Relaxed structures: Fm-3m PrN(100) on P42/mnm TiO2(100)

5 cells of PrN(100) on 5 of TiO2(100), with [001] along [01-1]; the film is strained by +5.0% and −4.5% in the plane and +0.4% along its normal. The learned potential PET-MAD placed the film on the substrate, for up to three pairs of terminations. DFT then relaxed up to 6 Å on each side of the interface, with the rest of the substrate held and the rest of the film rigid, and the same atoms of each slab alone.

The interface (45 N, 80 O, 45 Pr and 40 Ti atoms), relaxed in r2SCAN+rVV10:
210
Lattice="2.9574 4.5875 0 -11.8296 4.5875 0 0 0 56" pbc="T T F"
O -2.959 1.715 7.315
O -0.002 1.715 7.315
O -8.874 6.302 7.315
O -5.917 6.302 7.315
O -2.959 6.302 7.315
Ti -4.44 2.211 8.29
Ti -1.482 2.211 8.29
Ti -10.354 6.798 8.29
Ti -7.397 6.798 8.29
Ti -4.44 6.798 8.29
O -5.912 3.413 9.072
O -2.955 3.413 9.072
O 0.003 3.413 9.072
O -8.87 8 9.072
O -5.912 8 9.072
O -1.478 1.005 9.658
O -10.35 5.592 9.658
O -7.393 5.592 9.658
O -4.435 5.592 9.658
O -1.478 5.592 9.658
Ti -8.882 4.555 10.532
Ti -5.924 4.555 10.532
Ti -2.967 4.555 10.532
Ti -0.01 4.555 10.532
Ti -8.882 9.142 10.532
O -7.394 3.74 11.427
O -4.437 3.74 11.427
O -1.479 3.74 11.427
O 1.478 3.74 11.427
O -7.394 8.327 11.427
O -2.957 1.45 11.941
O 0.001 1.45 11.941
O -8.872 6.037 11.941
O -5.914 6.037 11.941
O -2.957 6.037 11.941
Ti -4.436 2.294 12.845
Ti -1.479 2.294 12.845
Ti 1.479 2.294 12.845
Ti -7.394 6.881 12.845
Ti -4.436 6.881 12.845
O -5.915 3.192 13.743
O -2.957 3.192 13.743
O 0 3.192 13.743
O -8.872 7.779 13.743
O -5.915 7.779 13.743
O -1.479 0.898 14.241
O -10.351 5.485 14.241
O -7.394 5.485 14.241
O -4.436 5.485 14.241
O -1.479 5.485 14.241
Ti 0 0 15.139
Ti -8.872 4.588 15.139
Ti -5.915 4.588 15.139
Ti -2.957 4.588 15.139
Ti 0 4.587 15.139
O -7.394 3.689 16.037
O -4.436 3.689 16.037
O -1.479 3.689 16.037
O 1.479 3.689 16.037
O -7.394 8.277 16.037
O -2.957 1.396 16.535
O 0 1.396 16.535
O -8.872 5.983 16.535
O -5.915 5.983 16.535
O -2.957 5.983 16.535
Ti -4.436 2.294 17.433
Ti -1.479 2.294 17.433
Ti 1.479 2.294 17.433
Ti -7.394 6.881 17.433
Ti -4.436 6.881 17.433
O -5.915 3.192 18.331
O -2.957 3.192 18.331
O 0 3.192 18.331
O -8.872 7.779 18.331
O -5.915 7.779 18.331
O -1.479 0.898 18.828
O -10.351 5.485 18.828
O -7.394 5.485 18.828
O -4.436 5.485 18.828
O -1.479 5.485 18.828
Ti 0 0 19.726
Ti -8.872 4.588 19.726
Ti -5.915 4.588 19.726
Ti -2.957 4.588 19.726
Ti 0 4.587 19.726
O -7.402 3.711 20.642
O -4.436 3.718 20.628
O -1.472 3.724 20.648
O 1.486 3.718 20.671
O -7.396 8.296 20.669
O -2.949 1.428 21.13
O -2.975 6.007 21.145
O 0.02 1.418 21.163
O -8.866 5.985 21.202
O -5.931 5.989 21.19
Ti -4.443 2.292 21.961
Ti -1.469 2.275 21.996
Ti -10.338 6.857 22.049
Ti -4.452 6.902 22.002
Ti -7.394 6.886 22.057
O -5.895 3.322 22.894
O -2.95 3.292 22.906
O -0.01 3.277 22.971
O -8.882 7.871 23.013
O -5.917 7.901 22.982
O -1.472 5.691 23.436
O -1.484 1.077 23.472
O -4.421 5.715 23.514
O -10.366 5.669 23.578
O -7.393 5.698 23.621
Ti -5.875 4.533 24.233
Ti -2.97 4.573 24.174
Ti -0.036 4.58 24.217
Ti -8.876 9.132 24.304
Ti -8.832 4.505 24.35
O -7.297 3.873 25.276
O -4.395 4.009 25.29
O -1.539 4.196 25.343
O -10.345 4.04 25.403
O 1.404 4.182 25.374
Pr -6.467 3.206 27.619
Pr -2.924 4.045 27.606
Pr 0.611 4.942 27.744
Pr -7.09 6.93 27.708
Pr -10.638 5.917 27.789
N -4.221 2.048 27.917
N -8.366 4.926 27.946
N -4.825 5.814 27.887
N -0.695 2.911 27.984
N -8.973 8.512 28.046
Pr -4.435 1.795 30.309
Pr -8.53 4.557 30.323
Pr -4.995 5.472 30.286
Pr -0.903 2.71 30.352
N -6.37 3.356 30.37
N -2.841 4.257 30.386
N 0.689 5.148 30.404
N -10.533 6.073 30.382
N -6.958 7.02 30.364
Pr -9.153 8.218 30.377
N -4.369 1.876 32.97
N -0.82 2.793 32.97
Pr -6.439 3.252 32.97
Pr -2.89 4.17 32.97
N -8.509 4.628 32.97
Pr 0.659 5.087 32.97
N -4.96 5.546 32.97
Pr -10.579 6.005 32.97
Pr -7.031 6.922 32.97
N -9.101 8.298 32.97
Pr -4.369 1.876 35.583
Pr -0.82 2.793 35.583
N -6.439 3.252 35.583
N -2.89 4.17 35.583
Pr -8.509 4.628 35.583
N 0.659 5.087 35.583
Pr -4.96 5.546 35.583
N -10.579 6.005 35.583
N -7.031 6.922 35.583
Pr -9.101 8.298 35.583
N -4.369 1.876 38.195
N -0.82 2.793 38.195
Pr -6.439 3.252 38.195
Pr -2.89 4.17 38.195
N -8.509 4.628 38.195
Pr 0.659 5.087 38.195
N -4.96 5.546 38.195
Pr -10.579 6.005 38.195
Pr -7.031 6.922 38.195
N -9.101 8.298 38.195
Pr -4.369 1.876 40.807
Pr -0.82 2.793 40.807
N -6.439 3.252 40.807
N -2.89 4.17 40.807
Pr -8.509 4.628 40.807
N 0.659 5.087 40.807
Pr -4.96 5.546 40.807
N -10.579 6.005 40.807
N -7.031 6.922 40.807
Pr -9.101 8.298 40.807
N -4.369 1.876 43.42
N -0.82 2.793 43.42
Pr -6.439 3.252 43.42
Pr -2.89 4.17 43.42
N -8.509 4.628 43.42
Pr 0.659 5.087 43.42
N -4.96 5.546 43.42
Pr -10.579 6.005 43.42
Pr -7.031 6.922 43.42
N -9.101 8.298 43.42
Pr -4.361 1.885 46.053
Pr -0.812 2.802 46.053
Pr -8.502 4.637 46.053
Pr -4.953 5.554 46.053
Pr -9.093 8.307 46.053
N -6.445 3.239 46.157
N -2.896 4.157 46.157
N 0.653 5.074 46.157
N -10.585 5.992 46.157
N -7.036 6.909 46.157
N -4.368 1.865 48.513
N -0.819 2.782 48.513
N -8.508 4.617 48.513
N -4.959 5.535 48.513
N -9.1 8.287 48.513
Pr -6.436 3.251 48.63
Pr -2.887 4.168 48.63
Pr 0.662 5.086 48.63
Pr -10.576 6.003 48.63
Pr -7.027 6.921 48.63

The strained slab of Fm-3m PrN(100) alone (45 N and 45 Pr atoms), relaxed in r2SCAN+rVV10:
90
Lattice="2.9574 4.5875 0 -11.8296 4.5875 0 0 0 34.56" pbc="T T F"
Pr -6.37 3.358 6.9
Pr -2.821 4.275 6.9
Pr 0.728 5.193 6.9
Pr -10.51 6.11 6.9
Pr -6.961 7.028 6.9
N -0.925 2.628 7.013
N -8.614 4.463 7.013
N -5.066 5.38 7.013
N -1.517 6.298 7.013
N -9.206 8.133 7.013
Pr -0.857 2.736 9.45
N -6.353 3.382 9.388
N -2.804 4.299 9.388
Pr -8.546 4.571 9.45
N 0.745 5.217 9.388
N -10.493 6.134 9.388
N -6.945 7.052 9.388
Pr -9.138 8.241 9.45
Pr -4.406 1.818 9.45
Pr -4.998 5.488 9.45
N -4.369 1.875 12.067
N -0.82 2.792 12.067
Pr -6.439 3.251 12.067
Pr -2.89 4.168 12.067
N -8.509 4.627 12.067
Pr 0.659 5.086 12.067
N -4.961 5.545 12.067
Pr -10.58 6.003 12.067
Pr -7.031 6.921 12.067
N -9.101 8.297 12.067
Pr -4.369 1.875 14.679
Pr -0.82 2.792 14.679
N -6.439 3.251 14.679
N -2.89 4.168 14.679
Pr -8.509 4.627 14.679
N 0.659 5.086 14.679
Pr -4.961 5.545 14.679
N -10.58 6.003 14.679
N -7.031 6.921 14.679
Pr -9.101 8.297 14.679
N -4.369 1.875 17.291
N -0.82 2.792 17.291
Pr -6.439 3.251 17.291
Pr -2.89 4.168 17.291
N -8.509 4.627 17.291
Pr 0.659 5.086 17.291
N -4.961 5.545 17.291
Pr -10.58 6.003 17.291
Pr -7.031 6.921 17.291
N -9.101 8.297 17.291
Pr -4.369 1.875 19.904
Pr -0.82 2.792 19.904
N -6.439 3.251 19.904
N -2.89 4.168 19.904
Pr -8.509 4.627 19.904
N 0.659 5.086 19.904
Pr -4.961 5.545 19.904
N -10.58 6.003 19.904
N -7.031 6.921 19.904
Pr -9.101 8.297 19.904
N -4.369 1.875 22.516
N -0.82 2.792 22.516
Pr -6.439 3.251 22.516
Pr -2.89 4.168 22.516
N -8.509 4.627 22.516
Pr 0.659 5.086 22.516
N -4.961 5.545 22.516
Pr -10.58 6.003 22.516
Pr -7.031 6.921 22.516
N -9.101 8.297 22.516
Pr -4.362 1.883 25.149
Pr -0.813 2.801 25.149
Pr -8.502 4.636 25.149
Pr -4.953 5.553 25.149
Pr -9.094 8.306 25.149
N -6.445 3.238 25.253
N -2.896 4.156 25.253
N 0.653 5.073 25.253
N -10.586 5.991 25.253
N -7.037 6.908 25.253
N -4.368 1.864 27.609
N -0.819 2.781 27.609
N -8.509 4.616 27.609
N -4.96 5.534 27.609
N -9.1 8.286 27.609
Pr -6.436 3.25 27.726
Pr -2.887 4.167 27.726
Pr 0.662 5.085 27.726
Pr -10.577 6.002 27.726
Pr -7.028 6.92 27.726
